Relaxed point defects in Zr3Ga5 (Cmcm)

Each is one defect in a periodic cell, named by the atoms that it adds and removes. Nearby atoms may have rearranged, and its site needn't be the most stable one. Unless it was free, the lattice is the bulk crystal's, which may come from another functional.

One interstitial H atom (Ga10HZr6), relaxed in r2SCAN with the lattice free:
17
Lattice="4.4302 3.531 -0.0497 -4.4392 3.5419 0.0019 -0.0547 -0.0622 9.115" pbc="T T T"
Zr -1.834 3.49 0.016
Zr 1.766 3.472 -0.026
Ga -0.024 5.746 0.447
Ga -1.867 5.545 2.249
Ga 1.853 5.533 2.221
Zr -0.012 0.962 2.32
Ga -0.037 3.647 2.266
Ga 0.037 5.773 3.986
Zr 1.742 3.468 4.513
Zr -1.835 3.509 4.583
Ga -0.071 1.213 5.054
H -1.548 5.482 5.356
Ga -0.06 3.271 6.843
Ga 2.497 4.916 6.814
Zr -0.114 5.958 6.785
Ga -2.759 4.862 6.937
Ga -0.134 1.142 8.704
